Relaxed structures from a DFT study of these cases:
- a single Ta adatom on α-cristobalite SiO2(101) with 4.9 single silanols per nm²
- a 2-atom Ta cluster on α-cristobalite SiO2(101) with 4.9 single silanols per nm²
- a 3-atom Ta cluster on α-cristobalite SiO2(101) with 4.9 single silanols per nm²
- a 4-atom Ta cluster on α-cristobalite SiO2(101) with 4.9 single silanols per nm²
- a 5-atom Ta cluster on α-cristobalite SiO2(101) with 4.9 single silanols per nm²
- a 6-atom Ta cluster on α-cristobalite SiO2(101) with 4.9 single silanols per nm²

They can include metastable forms and reference structures, such as a clean host or a free molecule. Learned potentials proposed many of the starting structures, and made any amorphous part.

A slab (H16O64Si32Ta2, net moment 2 μB), relaxed in r2SCAN+rVV10 with the first 40 atoms held:
114
Lattice="12.8567 0 0 -2.0524 12.6918 0 0 0 26.8" pbc="T T F"
H 7.08 2.814 2
H 3.353 5.987 2
H -0.375 9.16 2
H 8.755 12.333 2
H 1.73 0.184 2.474
H 10.859 3.357 2.474
H 7.132 6.53 2.474
H 3.405 9.703 2.474
O 5.86 1.102 3.332
O 2.133 4.275 3.332
O 11.262 7.448 3.332
O 7.535 10.621 3.332
Si 6.589 2.542 3.355
Si 2.862 5.715 3.355
Si -0.866 8.888 3.355
Si 8.264 12.061 3.355
Si 2.254 0.294 3.843
O 9.267 0.518 3.774
Si 11.383 3.467 3.843
O 5.539 3.691 3.774
Si 7.656 6.64 3.843
O 1.812 6.864 3.774
Si 3.929 9.813 3.843
O 10.941 10.037 3.774
O 0 2.816 3.898
O 9.129 5.989 3.898
O 5.402 9.162 3.898
O 1.675 12.335 3.898
Si 5.232 0.017 4.345
O 2.383 1.84 4.29
Si 1.505 3.19 4.345
O 11.512 5.013 4.29
Si 10.634 6.363 4.345
O 7.785 8.186 4.29
Si 6.907 9.536 4.345
O 4.058 11.359 4.29
O 7.806 2.578 4.414
O 4.078 5.75 4.414
O 0.351 8.923 4.414
O 9.48 12.096 4.414
Si 9.112 1.722 4.847
Si 10.773 11.24 4.84
O 10.409 2.68 4.862
Si 5.377 4.889 4.86
O 6.678 5.848 4.86
Si 1.649 8.063 4.853
O 2.95 9.024 4.865
O -0.771 12.182 4.869
O 5.222 0.618 5.84
O 1.549 3.854 5.81
O 10.69 7.023 5.812
O 6.902 10.172 5.835
O 1.456 7.484 6.348
O 10.489 10.669 6.323
O 8.984 1.143 6.353
O 5.211 4.304 6.358
O 9.255 5.327 7.185
Si 4.669 0.424 7.339
O 0.31 2.079 7.255
Si 0.968 3.56 7.281
Si 10.043 6.737 7.254
O 5.553 8.509 7.338
Si 6.337 9.918 7.326
O 1.855 11.687 7.461
O 9.021 7.926 7.621
O 3.655 1.613 7.705
O -0.134 4.683 7.652
Si 9.569 1.387 7.846
O -0.287 10.132 7.813
Si 11.095 10.793 7.807
O 5.342 11.12 7.765
Si 5.736 4.499 7.885
Si 1.976 7.627 7.875
O 3.461 7.032 8.037
O 11.037 0.767 8.068
O 7.22 3.883 8.073
O 9.65 2.95 8.217
O 5.953 0.52 8.327
Si 8.755 4.29 8.331
O 5.859 6.066 8.251
O 2.064 9.186 8.314
Si 1.182 10.522 8.346
O -1.551 12.326 8.279
Si 12.593 1.062 8.381
O 2.153 3.666 8.367
O 11.212 6.727 8.369
Si 4.985 7.417 8.402
O 7.554 9.956 8.389
O 8.56 0.609 8.843
Si 3.421 2.766 8.836
Si -0.344 5.849 8.759
O 0.953 6.811 8.824
Si 8.83 9.045 8.774
O 10.138 10.004 8.842
Si 5.201 12.372 8.762
O 4.73 3.72 8.878
O 8.96 4.982 9.791
O -0.045 1.7 9.855
O 5.049 8.008 9.905
O 0.983 11.011 9.93
H 0.875 1.766 10.163
O 2.97 2.126 10.244
H 9.851 4.915 10.162
O -0.733 5.206 10.201
O 8.494 8.35 10.198
H 8.784 7.441 10.334
H 5.909 8.137 10.316
H 0.123 11.288 10.264
O 4.982 11.873 10.336
H -0.219 4.461 10.525
H 3.525 1.399 10.685
Ta 2.837 11.69 10.857
H 5.504 12.318 11.013
Ta 2.451 12.68 12.798

A slab (H16O64Si32Ta2), relaxed in r2SCAN+rVV10 with the first 40 atoms held:
114
Lattice="12.8567 0 0 -2.0524 12.6918 0 0 0 26.8" pbc="T T F"
H 7.08 2.814 2
H 3.353 5.987 2
H -0.375 9.16 2
H 8.755 12.333 2
H 1.73 0.184 2.474
H 10.859 3.357 2.474
H 7.132 6.53 2.474
H 3.405 9.703 2.474
O 5.86 1.102 3.332
O 2.133 4.275 3.332
O 11.262 7.448 3.332
O 7.535 10.621 3.332
Si 6.589 2.542 3.355
Si 2.862 5.715 3.355
Si -0.866 8.888 3.355
Si 8.264 12.061 3.355
Si 2.254 0.294 3.843
O 9.267 0.518 3.774
Si 11.383 3.467 3.843
O 5.539 3.691 3.774
Si 7.656 6.64 3.843
O 1.812 6.864 3.774
Si 3.929 9.813 3.843
O 10.941 10.037 3.774
O 0 2.816 3.898
O 9.129 5.989 3.898
O 5.402 9.162 3.898
O 1.675 12.335 3.898
Si 5.232 0.017 4.345
O 2.383 1.84 4.29
Si 1.505 3.19 4.345
O 11.512 5.013 4.29
Si 10.634 6.363 4.345
O 7.785 8.186 4.29
Si 6.907 9.536 4.345
O 4.058 11.359 4.29
O 7.806 2.578 4.414
O 4.078 5.75 4.414
O 0.351 8.923 4.414
O 9.48 12.096 4.414
Si 5.37 4.89 4.847
Si 1.653 8.067 4.849
Si 9.105 1.722 4.862
O 10.411 2.674 4.863
O 6.681 5.837 4.868
O 2.954 9.021 4.865
Si 10.779 11.237 4.863
O -0.774 12.192 4.863
O 5.265 0.655 5.823
O 1.54 3.834 5.823
O 10.654 6.984 5.828
O 6.95 10.169 5.829
O 5.081 4.313 6.325
O 8.919 1.198 6.381
O 1.475 7.492 6.352
O 10.593 10.691 6.376
O 0.145 2.099 7.21
O 5.572 8.447 7.233
O 1.786 11.639 7.216
Si 4.612 0.369 7.263
Si 0.91 3.522 7.265
O 9.265 5.298 7.312
Si 10.024 6.724 7.285
Si 6.322 9.884 7.284
O 3.578 1.555 7.623
O 9.023 7.93 7.642
O 5.278 11.066 7.639
O -0.138 4.695 7.652
Si 5.651 4.457 7.829
Si 9.382 1.376 7.929
O 7.118 3.798 7.87
Si 2.003 7.692 7.87
Si 11.069 10.856 7.921
O 10.873 0.797 8.136
O 3.473 7.083 8.087
O -0.299 10.268 8.125
O 5.817 6.008 8.252
O 11.257 6.748 8.344
O 2.076 9.245 8.286
O 5.777 0.382 8.382
Si 12.423 1.126 8.382
O 9.456 2.918 8.412
O 2.068 3.567 8.387
Si 8.576 4.277 8.38
Si 5.027 7.411 8.36
O 7.475 9.899 8.415
Si 1.248 10.629 8.372
O -1.696 12.415 8.353
Si -0.292 5.901 8.702
O 8.364 0.514 8.843
Si 3.373 2.686 8.763
O 4.655 3.667 8.833
O 0.985 6.859 8.824
Si 8.785 9.026 8.826
Si 5.04 12.212 8.76
O 10.052 10.039 8.871
O -0.205 1.912 9.803
O 8.454 5.012 9.804
O 5.231 8.077 9.832
O 1.476 11.337 9.822
H 0.681 1.817 10.184
O 3.006 1.986 10.185
H -0.448 4.181 10.174
O -0.487 5.158 10.204
H 6.139 8.082 10.166
O 8.473 8.251 10.197
H 2.375 11.277 10.176
O 4.665 11.527 10.189
H 3.358 1.104 10.351
H 5.098 10.698 10.417
Ta 8.859 6.472 10.998
Ta 11.125 6.007 11.776
H 10.283 7.594 11.888
H 9.454 5.777 12.653

A slab (H16O64Si32Ta2), relaxed in PBEsol with the first 40 atoms held:
114
Lattice="12.8567 0 0 -2.0524 12.6918 0 0 0 26.8" pbc="T T F"
H 7.08 2.814 2
H 3.353 5.987 2
H -0.375 9.16 2
H 8.755 12.333 2
H 1.73 0.184 2.474
H 10.859 3.357 2.474
H 7.132 6.53 2.474
H 3.405 9.703 2.474
O 5.86 1.102 3.332
O 2.133 4.275 3.332
O 11.262 7.448 3.332
O 7.535 10.621 3.332
Si 6.589 2.542 3.355
Si 2.862 5.715 3.355
Si -0.866 8.888 3.355
Si 8.264 12.061 3.355
Si 2.254 0.294 3.843
O 9.267 0.518 3.774
Si 11.383 3.467 3.843
O 5.539 3.691 3.774
Si 7.656 6.64 3.843
O 1.812 6.864 3.774
Si 3.929 9.813 3.843
O 10.941 10.037 3.774
O 0 2.816 3.898
O 9.129 5.989 3.898
O 5.402 9.162 3.898
O 1.675 12.335 3.898
Si 5.232 0.017 4.345
O 2.383 1.84 4.29
Si 1.505 3.19 4.345
O 11.512 5.013 4.29
Si 10.634 6.363 4.345
O 7.785 8.186 4.29
Si 6.907 9.536 4.345
O 4.058 11.359 4.29
O 7.806 2.578 4.414
O 4.078 5.75 4.414
O 0.351 8.923 4.414
O 9.48 12.096 4.414
Si 9.113 1.726 4.857
O 10.42 2.677 4.881
Si 5.378 4.9 4.893
O 6.695 5.842 4.872
Si 1.638 8.051 4.853
O 2.943 9.021 4.885
Si 10.784 11.237 4.864
O -0.764 12.192 4.883
O 1.551 3.825 5.83
O 10.742 7.032 5.806
O 5.268 0.611 5.872
O 6.887 10.079 5.882
O 1.269 7.406 6.29
O 8.945 1.189 6.381
O 5.214 4.424 6.441
O 10.597 10.697 6.389
O 0.116 2.088 7.21
O 9.213 5.419 7.2
Si 10.062 6.799 7.241
Si 4.611 0.357 7.324
Si 0.874 3.526 7.259
O 1.768 11.624 7.299
Si 6.304 9.878 7.397
O 9.08 8.047 7.53
O -0.21 4.679 7.599
O 3.481 6.889 7.626
O 5.479 8.523 7.569
O 3.563 1.533 7.688
Si 1.999 7.443 7.741
O 5.423 11.239 7.686
Si 9.413 1.488 7.907
Si 11.088 10.882 7.926
Si 5.616 4.684 8.017
O 2.053 9.064 8.126
O 10.86 0.831 8.234
O 7.135 4.113 8.245
O -0.299 10.224 8.15
O 9.528 3.054 8.277
Si 1.272 10.465 8.296
Si 12.435 1.143 8.423
O 2.03 3.549 8.399
Si 8.697 4.447 8.405
O 11.224 6.79 8.381
O -1.659 12.436 8.365
O 5.703 0.287 8.54
O 7.554 9.972 8.46
O 5.586 6.149 8.648
Si -0.371 5.83 8.736
Si 3.372 2.721 8.788
O 0.986 6.718 8.816
Si 4.677 7.579 8.753
Si 8.857 9.066 8.769
Si 5.116 12.329 8.821
O 8.308 0.79 8.874
O 4.655 3.677 8.892
O 10.104 10.089 8.932
O 9.057 5.18 9.835
O -0.153 1.894 9.86
O 1.744 10.78 9.882
H 10.004 5.091 10.099
H 8.921 7.241 10.097
O 8.682 8.195 10.15
H 2.205 11.623 10.06
H 0.771 1.837 10.181
O 3.059 1.997 10.234
O -0.799 5.116 10.154
H -0.509 4.187 10.254
O 6.009 8.045 10.274
H 7.003 7.997 10.318
Ta 3.067 8.999 10.316
O 5.125 11.887 10.46
Ta 5.148 9.716 10.848
H 5.877 12.33 10.911
H 3.491 2.387 11.009

A slab (H16O64Si32Ta2), relaxed in rev-vdW-DF2 with the first 40 atoms held:
114
Lattice="12.8567 0 0 -2.0524 12.6918 0 0 0 26.8" pbc="T T F"
H 7.08 2.814 2
H 3.353 5.987 2
H -0.375 9.16 2
H 8.755 12.333 2
H 1.73 0.184 2.474
H 10.859 3.357 2.474
H 7.132 6.53 2.474
H 3.405 9.703 2.474
O 5.86 1.102 3.332
O 2.133 4.275 3.332
O 11.262 7.448 3.332
O 7.535 10.621 3.332
Si 6.589 2.542 3.355
Si 2.862 5.715 3.355
Si -0.866 8.888 3.355
Si 8.264 12.061 3.355
Si 2.254 0.294 3.843
O 9.267 0.518 3.774
Si 11.383 3.467 3.843
O 5.539 3.691 3.774
Si 7.656 6.64 3.843
O 1.812 6.864 3.774
Si 3.929 9.813 3.843
O 10.941 10.037 3.774
O 0 2.816 3.898
O 9.129 5.989 3.898
O 5.402 9.162 3.898
O 1.675 12.335 3.898
Si 5.232 0.017 4.345
O 2.383 1.84 4.29
Si 1.505 3.19 4.345
O 11.512 5.013 4.29
Si 10.634 6.363 4.345
O 7.785 8.186 4.29
Si 6.907 9.536 4.345
O 4.058 11.359 4.29
O 7.806 2.578 4.414
O 4.078 5.75 4.414
O 0.351 8.923 4.414
O 9.48 12.096 4.414
Si 1.636 8.051 4.848
Si 9.112 1.721 4.855
O 10.419 2.678 4.89
Si 5.378 4.895 4.891
O 6.694 5.845 4.884
O 2.945 9.018 4.897
Si 10.786 11.233 4.872
O -0.762 12.196 4.89
O 1.565 3.848 5.827
O 10.676 7.022 5.826
O 5.259 0.602 5.876
O 6.898 10.147 5.862
O 8.942 1.111 6.349
O 1.262 7.369 6.271
O 5.209 4.367 6.421
O 10.646 10.659 6.391
O 0.17 2.098 7.205
Si 0.9 3.551 7.268
O 9.221 5.438 7.343
Si 10.052 6.832 7.31
Si 4.641 0.388 7.354
O 5.497 8.495 7.396
Si 6.302 9.89 7.364
O 1.809 11.645 7.423
O -0.189 4.697 7.625
O 3.476 6.796 7.596
O 9.083 8.08 7.639
O 3.593 1.576 7.696
Si 2.001 7.419 7.709
O 5.331 11.177 7.735
Si 9.502 1.422 7.844
Si -1.707 10.852 7.93
Si 5.707 4.609 7.972
O 10.945 0.725 8.112
O 2.166 9.038 8.051
O 9.642 2.998 8.151
O 7.18 3.933 8.155
O -0.239 10.162 8.187
Si 1.341 10.401 8.331
O -1.522 12.424 8.312
Si 12.501 1.094 8.377
O 2.055 3.581 8.417
Si 8.729 4.328 8.43
O 11.27 6.823 8.397
O 5.787 0.396 8.52
O 5.777 6.136 8.496
Si 4.755 7.471 8.525
O 7.499 9.984 8.469
Si 3.403 2.758 8.806
Si -0.345 5.849 8.772
O 1.028 6.736 8.829
Si 5.158 12.361 8.809
O 8.423 0.742 8.855
O 4.678 3.738 8.913
Si 8.833 9.127 8.87
O 10.105 10.154 8.936
O -0.178 1.817 9.846
O 1.901 10.566 9.927
O 8.902 4.822 9.968
H 0.712 1.741 10.239
O -0.71 5.155 10.21
O 3.128 2.015 10.256
H -0.473 4.214 10.305
H 9.789 5.096 10.268
O 8.718 8.407 10.303
Ta 3.44 8.931 10.295
H 1.959 11.435 10.362
O 5.176 11.938 10.46
H 7.822 8.242 10.708
H 5.813 12.527 10.92
H 3.539 2.428 11.031
Ta 5.292 9.912 11.305
O 6.435 8.362 11.761
H 7.042 8.597 12.493

A slab (H16O64Si32Ta2, net moment 2 μB), relaxed in PBEsol with the first 40 atoms held:
114
Lattice="12.8567 0 0 -2.0524 12.6918 0 0 0 26.8" pbc="T T F"
H 7.08 2.814 2
H 3.353 5.987 2
H -0.375 9.16 2
H 8.755 12.333 2
H 1.73 0.184 2.474
H 10.859 3.357 2.474
H 7.132 6.53 2.474
H 3.405 9.703 2.474
O 5.86 1.102 3.332
O 2.133 4.275 3.332
O 11.262 7.448 3.332
O 7.535 10.621 3.332
Si 6.589 2.542 3.355
Si 2.862 5.715 3.355
Si -0.866 8.888 3.355
Si 8.264 12.061 3.355
Si 2.254 0.294 3.843
O 9.267 0.518 3.774
Si 11.383 3.467 3.843
O 5.539 3.691 3.774
Si 7.656 6.64 3.843
O 1.812 6.864 3.774
Si 3.929 9.813 3.843
O 10.941 10.037 3.774
O 0 2.816 3.898
O 9.129 5.989 3.898
O 5.402 9.162 3.898
O 1.675 12.335 3.898
Si 5.232 0.017 4.345
O 2.383 1.84 4.29
Si 1.505 3.19 4.345
O 11.512 5.013 4.29
Si 10.634 6.363 4.345
O 7.785 8.186 4.29
Si 6.907 9.536 4.345
O 4.058 11.359 4.29
O 7.806 2.578 4.414
O 4.078 5.75 4.414
O 0.351 8.923 4.414
O 9.48 12.096 4.414
Si 9.113 1.723 4.856
O 10.415 2.682 4.879
Si 5.379 4.888 4.868
O 6.68 5.854 4.882
Si 1.645 8.063 4.864
O 2.964 9.009 4.884
Si 10.784 11.237 4.868
O -0.766 12.194 4.879
O 5.294 0.654 5.831
O 1.568 3.849 5.822
O 10.678 7.02 5.822
O 6.847 10.086 5.887
O 8.965 1.157 6.37
O 5.206 4.299 6.376
O 1.38 7.503 6.363
O 10.578 10.695 6.381
O 0.153 2.134 7.212
O 9.12 5.425 7.214
Si 4.639 0.377 7.282
Si 0.912 3.568 7.269
Si 9.994 6.795 7.267
O 1.901 11.606 7.28
Si 6.332 9.954 7.424
O 3.555 1.545 7.584
O -0.142 4.749 7.603
O 9.025 8.039 7.61
O 5.492 8.563 7.609
O 5.371 11.228 7.774
Si 9.497 1.466 7.878
Si 5.676 4.452 7.926
Si 1.886 7.656 7.899
Si -1.716 10.885 7.902
O 3.359 6.965 7.993
O -0.239 10.25 8.034
O 10.937 0.801 8.177
O 9.642 3.046 8.188
O 7.173 3.891 8.184
O -1.587 12.448 8.317
O 5.813 0.532 8.405
Si 12.501 1.145 8.408
O 2.075 3.593 8.405
Si 8.712 4.363 8.379
O 5.743 6.019 8.357
O 11.152 6.74 8.402
O 2.082 9.195 8.359
Si 1.289 10.623 8.447
Si 4.85 7.356 8.46
O 7.567 10.023 8.461
Si 3.348 2.647 8.762
Si -0.401 5.85 8.771
Si 8.865 9.11 8.831
Si 5.127 12.457 8.796
O 8.415 0.792 8.88
O 4.653 3.617 8.877
O 0.879 6.846 8.885
O 10.141 10.108 8.91
O -0.103 1.888 9.847
O 8.961 5.035 9.849
O 1.453 11.363 9.878
O 4.828 7.79 10.078
H 3.214 0.927 10.211
H 0.824 1.831 10.168
O 2.962 1.876 10.154
H 9.896 5.016 10.151
O -0.794 5.087 10.166
H -0.485 4.163 10.253
H 8.692 7.394 10.272
O 8.638 8.368 10.252
O 4.946 11.891 10.355
H 2.141 10.89 10.55
H 4.441 7.182 10.737
Ta 4.394 9.823 10.754
H 4.441 12.402 11.018
Ta 3.163 9.783 12.591

A slab (H16O64Si32Ta2, net moment 2 μB), relaxed in rev-vdW-DF2 with the first 40 atoms held:
114
Lattice="12.8567 0 0 -2.0524 12.6918 0 0 0 26.8" pbc="T T F"
H 7.08 2.814 2
H 3.353 5.987 2
H -0.375 9.16 2
H 8.755 12.333 2
H 1.73 0.184 2.474
H 10.859 3.357 2.474
H 7.132 6.53 2.474
H 3.405 9.703 2.474
O 5.86 1.102 3.332
O 2.133 4.275 3.332
O 11.262 7.448 3.332
O 7.535 10.621 3.332
Si 6.589 2.542 3.355
Si 2.862 5.715 3.355
Si -0.866 8.888 3.355
Si 8.264 12.061 3.355
Si 2.254 0.294 3.843
O 9.267 0.518 3.774
Si 11.383 3.467 3.843
O 5.539 3.691 3.774
Si 7.656 6.64 3.843
O 1.812 6.864 3.774
Si 3.929 9.813 3.843
O 10.941 10.037 3.774
O 0 2.816 3.898
O 9.129 5.989 3.898
O 5.402 9.162 3.898
O 1.675 12.335 3.898
Si 5.232 0.017 4.345
O 2.383 1.84 4.29
Si 1.505 3.19 4.345
O 11.512 5.013 4.29
Si 10.634 6.363 4.345
O 7.785 8.186 4.29
Si 6.907 9.536 4.345
O 4.058 11.359 4.29
O 7.806 2.578 4.414
O 4.078 5.75 4.414
O 0.351 8.923 4.414
O 9.48 12.096 4.414
Si 9.111 1.72 4.862
O 10.416 2.68 4.889
Si 5.378 4.885 4.871
O 6.682 5.853 4.892
Si 1.645 8.061 4.869
O 2.965 9.011 4.894
Si 10.782 11.234 4.873
O -0.765 12.194 4.889
O 5.291 0.67 5.828
O 1.562 3.852 5.827
O 10.671 7.031 5.824
O 6.851 10.116 5.877
O 8.946 1.133 6.369
O 5.193 4.268 6.368
O 1.385 7.473 6.36
O 10.571 10.666 6.38
O 0.17 2.126 7.236
O 9.17 5.399 7.237
Si 4.64 0.392 7.284
Si 0.914 3.572 7.283
Si 10.007 6.797 7.281
O 1.908 11.614 7.278
Si 6.338 9.969 7.415
O 3.548 1.554 7.602
O -0.15 4.747 7.63
O 9.009 8.018 7.645
O 5.537 8.553 7.595
O 5.338 11.214 7.779
Si 9.517 1.418 7.871
Si 5.71 4.423 7.906
Si 1.937 7.631 7.883
Si -1.688 10.844 7.892
O 3.413 6.935 7.957
O -0.211 10.193 7.995
O 10.957 0.724 8.119
O 7.204 3.826 8.121
O 9.689 3 8.184
O 5.819 5.998 8.313
O 2.144 9.18 8.315
O -1.538 12.414 8.295
O 5.819 0.549 8.407
Si 12.513 1.094 8.396
O 2.082 3.609 8.421
Si 8.738 4.308 8.37
O 11.18 6.773 8.41
Si 4.908 7.325 8.434
O 7.589 10.075 8.435
Si 1.314 10.587 8.418
Si 3.361 2.666 8.781
Si -0.378 5.872 8.789
Si 8.854 9.127 8.839
Si 5.123 12.45 8.806
O 8.438 0.757 8.892
O 4.679 3.626 8.885
O 0.929 6.84 8.89
O 10.173 10.076 8.917
O -0.152 1.802 9.865
O 8.923 4.95 9.865
O 1.456 11.304 9.869
O 4.878 7.733 10.061
H 0.746 1.729 10.244
O 2.999 1.913 10.191
H 9.836 4.933 10.216
O -0.77 5.147 10.207
H 3.271 0.976 10.278
O 8.539 8.432 10.272
H -0.408 4.256 10.365
H 8.727 7.486 10.388
O 4.912 11.879 10.365
H 2.099 10.833 10.549
H 4.549 7.074 10.702
Ta 4.45 9.769 10.818
H 4.518 12.458 11.043
Ta 3.21 9.67 12.661

A slab (H16O64Si32Ta3, net moment 1 μB), relaxed in r2SCAN+rVV10 with the first 40 atoms held:
115
Lattice="12.8567 0 0 -2.0524 12.6918 0 0 0 26.8" pbc="T T F"
H 7.08 2.814 2
H 3.353 5.987 2
H -0.375 9.16 2
H 8.755 12.333 2
H 1.73 0.184 2.474
H 10.859 3.357 2.474
H 7.132 6.53 2.474
H 3.405 9.703 2.474
O 5.86 1.102 3.332
O 2.133 4.275 3.332
O 11.262 7.448 3.332
O 7.535 10.621 3.332
Si 6.589 2.542 3.355
Si 2.862 5.715 3.355
Si -0.866 8.888 3.355
Si 8.264 12.061 3.355
Si 2.254 0.294 3.843
O 9.267 0.518 3.774
Si 11.383 3.467 3.843
O 5.539 3.691 3.774
Si 7.656 6.64 3.843
O 1.812 6.864 3.774
Si 3.929 9.813 3.843
O 10.941 10.037 3.774
O 0 2.816 3.898
O 9.129 5.989 3.898
O 5.402 9.162 3.898
O 1.675 12.335 3.898
Si 5.232 0.017 4.345
O 2.383 1.84 4.29
Si 1.505 3.19 4.345
O 11.512 5.013 4.29
Si 10.634 6.363 4.345
O 7.785 8.186 4.29
Si 6.907 9.536 4.345
O 4.058 11.359 4.29
O 7.806 2.578 4.414
O 4.078 5.75 4.414
O 0.351 8.923 4.414
O 9.48 12.096 4.414
Si 9.105 1.72 4.847
Si 1.645 8.064 4.847
Si 10.774 11.24 4.835
O 10.408 2.675 4.862
Si 5.379 4.893 4.856
O 6.68 5.85 4.861
O 2.955 9.011 4.866
O -0.774 12.186 4.867
O 5.282 0.623 5.842
O 1.542 3.819 5.829
O 10.692 7.012 5.817
O 6.932 10.134 5.859
O 8.925 1.132 6.335
O 1.396 7.475 6.327
O 10.501 10.648 6.309
O 5.214 4.332 6.362
O 0.211 2.059 7.24
O 9.339 5.228 7.18
Si 4.728 0.341 7.336
Si 0.942 3.501 7.287
Si 10.083 6.655 7.255
Si 6.345 9.919 7.348
O 1.932 11.591 7.31
O 5.628 8.472 7.399
O 9 7.799 7.647
O 3.659 1.512 7.687
O -0.116 4.657 7.679
O -0.229 10.13 7.744
Si 9.478 1.301 7.84
Si 1.981 7.602 7.827
Si -1.691 10.785 7.77
O 5.374 11.1 7.789
Si 5.736 4.493 7.889
O 3.462 6.969 7.864
O 10.957 0.666 8.004
O 7.226 3.894 8.061
O -1.576 12.319 8.237
Si 12.497 1.006 8.336
O 9.62 2.86 8.262
Si 8.773 4.229 8.333
O 5.824 6.04 8.345
O 2.107 9.15 8.283
Si 1.233 10.524 8.303
O 5.886 0.397 8.449
O 2.123 3.53 8.386
O 11.246 6.707 8.37
Si 4.933 7.389 8.391
O 7.612 9.912 8.432
Si 8.936 8.989 8.707
O 8.458 0.552 8.838
Si 3.444 2.683 8.781
O 4.728 3.663 8.836
Si -0.308 5.834 8.772
O 0.994 6.785 8.818
O 10.223 9.934 8.782
Si 4.978 12.073 9.09
H 3.711 9.979 9.432
O -0.214 1.641 9.828
O 8.965 4.955 9.783
O 3.758 10.867 9.824
O 1.046 11.104 9.804
O 4.774 7.993 9.88
H 9.865 4.945 10.138
H 0.652 1.54 10.242
O -0.698 5.21 10.224
O 8.665 8.438 10.238
H 5.356 8.727 10.228
H 1.911 11.194 10.231
O 3.09 2.082 10.251
H 8.53 7.493 10.389
H -0.203 4.446 10.532
H 3.736 1.504 10.664
Ta 7.328 10.398 10.817
Ta 8.631 0.128 10.941
Ta 5.074 11.021 11.539

A slab (H16O64Si32Ta3, net moment 1 μB), relaxed in r2SCAN+rVV10 with the first 40 atoms held:
115
Lattice="12.8567 0 0 -2.0524 12.6918 0 0 0 26.8" pbc="T T F"
H 7.08 2.814 2
H 3.353 5.987 2
H -0.375 9.16 2
H 8.755 12.333 2
H 1.73 0.184 2.474
H 10.859 3.357 2.474
H 7.132 6.53 2.474
H 3.405 9.703 2.474
O 5.86 1.102 3.332
O 2.133 4.275 3.332
O 11.262 7.448 3.332
O 7.535 10.621 3.332
Si 6.589 2.542 3.355
Si 2.862 5.715 3.355
Si -0.866 8.888 3.355
Si 8.264 12.061 3.355
Si 2.254 0.294 3.843
O 9.267 0.518 3.774
Si 11.383 3.467 3.843
O 5.539 3.691 3.774
Si 7.656 6.64 3.843
O 1.812 6.864 3.774
Si 3.929 9.813 3.843
O 10.941 10.037 3.774
O 0 2.816 3.898
O 9.129 5.989 3.898
O 5.402 9.162 3.898
O 1.675 12.335 3.898
Si 5.232 0.017 4.345
O 2.383 1.84 4.29
Si 1.505 3.19 4.345
O 11.512 5.013 4.29
Si 10.634 6.363 4.345
O 7.785 8.186 4.29
Si 6.907 9.536 4.345
O 4.058 11.359 4.29
O 7.806 2.578 4.414
O 4.078 5.75 4.414
O 0.351 8.923 4.414
O 9.48 12.096 4.414
Si 9.102 1.718 4.834
Si 5.378 4.896 4.84
O 10.406 2.674 4.865
O 6.683 5.845 4.866
Si 1.649 8.064 4.856
O 2.954 9.017 4.864
Si 10.773 11.238 4.852
O -0.773 12.187 4.864
O 1.573 3.812 5.835
O 10.665 6.965 5.842
O 6.904 10.206 5.817
O 5.316 0.602 5.853
O 8.866 1.099 6.296
O 5.172 4.323 6.334
O 10.531 10.676 6.344
O 1.455 7.486 6.354
O 0.192 2.083 7.232
Si 4.715 0.328 7.322
Si 0.945 3.507 7.283
Si 10.09 6.712 7.324
O 5.629 8.477 7.262
Si 6.343 9.943 7.307
O 1.94 11.58 7.331
O 9.338 5.286 7.376
O 3.643 1.518 7.61
O -0.089 4.68 7.663
O 9.063 7.89 7.699
Si 9.473 1.253 7.774
Si 5.764 4.489 7.826
Si -1.728 10.817 7.843
O 5.331 11.089 7.794
O 10.952 0.615 7.854
O 7.223 3.818 7.941
Si 2.001 7.627 7.874
O -0.251 10.184 7.86
O 3.504 7.046 7.984
O 9.622 2.812 8.193
Si 12.444 1.027 8.31
O 5.875 6.036 8.272
Si 5.032 7.418 8.328
O -1.598 12.363 8.301
O 2.117 3.487 8.414
Si 8.747 4.158 8.366
O 11.299 6.74 8.4
O 2.057 9.16 8.36
O 7.575 9.949 8.351
Si 1.233 10.553 8.378
O 5.847 0.44 8.504
Si 3.476 2.685 8.708
O 8.499 0.472 8.789
O 4.756 3.663 8.798
Si -0.276 5.833 8.789
O 1.047 6.75 8.844
Si 8.845 9.07 8.787
O 10.163 10.002 8.853
Si 5.007 12.047 9.113
O 12.537 1.648 9.807
O 5.093 8.095 9.814
H 4.138 9.914 9.758
O 3.824 10.833 9.836
O 1.084 11.235 9.842
O 8.873 4.72 9.893
H 12.363 2.584 9.95
O 3.532 1.994 10.207
O -0.538 5.11 10.223
H 5.971 8.21 10.203
O 8.434 8.451 10.234
H 1.935 11.315 10.301
H 2.893 1.301 10.422
H 8.428 4.146 10.543
H 11.409 5.138 10.538
H 8.957 7.732 10.595
Ta 5.883 1.397 10.674
Ta 8.303 0.75 10.911
Ta 4.515 11.913 11.638
